Relaxed structures: Pm-3m NiAl(110) on Fm-3m Co2FeAl(110)

2 cells of NiAl(110) on 1 of Co2FeAl(110), with [1-10] along [1-10]; the film is strained by −1.2% and −1.2% in the plane and +0.8% along its normal. The learned potential PET-MAD placed the film on the substrate, for up to three pairs of terminations. DFT then relaxed up to 6 Å on each side of the interface, with the rest of the substrate held and the rest of the film rigid, and the same atoms of each slab alone.

The interface (18 Al, 12 Co, 6 Fe and 12 Ni atoms), relaxed in r2SCAN+rVV10:
48
Lattice="3.9907 0 0 0 5.6437 0 0 0 35.84" pbc="T T F"
Al 1.995 0 6.816
Co 0 1.411 6.816
Fe 1.995 2.822 6.816
Co 0 4.233 6.816
Fe 0 0 8.812
Co 1.995 1.411 8.812
Al 0 2.822 8.812
Co 1.995 4.233 8.812
Al 1.995 0 10.807
Co 0 1.411 10.807
Fe 1.995 2.822 10.807
Co 0 4.233 10.807
Fe 3.99 0 12.798
Co 1.995 1.412 12.807
Al 0 2.822 12.798
Co 1.995 4.232 12.807
Al 1.994 0 14.799
Co 3.99 1.411 14.809
Fe 1.995 2.822 14.798
Co 3.99 4.232 14.809
Fe 3.989 0 16.763
Co 1.994 1.401 16.821
Al 3.989 2.821 16.791
Co 1.994 4.241 16.821
Ni 3.989 1.41 18.845
Al 1.993 2.821 18.814
Ni 3.989 4.232 18.845
Al 1.993 5.643 18.797
Ni 1.993 1.406 20.84
Ni 1.993 4.236 20.84
Al 3.988 2.821 20.866
Al 3.988 5.643 20.867
Ni 3.988 1.411 22.902
Al 1.992 2.821 22.893
Ni 3.987 4.231 22.902
Al 1.992 5.643 22.896
Ni 1.992 1.41 24.947
Al 3.987 2.821 24.938
Ni 1.992 4.232 24.947
Al 3.987 5.643 24.938
Ni 3.987 1.41 26.93
Ni 3.987 4.232 26.93
Al 1.992 0 26.982
Al 1.992 2.821 26.982
Ni 1.991 1.41 28.919
Ni 1.991 4.232 28.919
Al 3.987 0 29.073
Al 3.987 2.822 29.073

The strained slab of Pm-3m NiAl(110) alone (12 Al and 12 Ni atoms), relaxed in r2SCAN+rVV10:
24
Lattice="3.9907 0 0 0 5.6437 0 0 0 24" pbc="T T F"
Al 1.988 2.82 6.79
Al 1.988 5.641 6.79
Ni 3.984 1.409 7.013
Ni 3.984 4.231 7.013
Ni 1.988 1.409 8.942
Al 3.984 2.82 8.929
Ni 1.988 4.231 8.942
Al 3.984 5.641 8.929
Ni 3.984 1.409 10.953
Al 1.989 2.82 10.971
Ni 3.984 4.231 10.953
Al 1.989 5.641 10.971
Ni 1.989 1.408 13.018
Al 3.984 2.82 13.009
Ni 1.989 4.23 13.018
Al 3.984 5.641 13.009
Ni 3.984 1.408 15.001
Ni 3.984 4.23 15.001
Al 1.988 2.82 15.053
Al 1.988 5.642 15.053
Ni 1.988 1.409 16.989
Ni 1.988 4.231 16.989
Al 3.983 2.821 17.144
Al 3.983 5.643 17.144
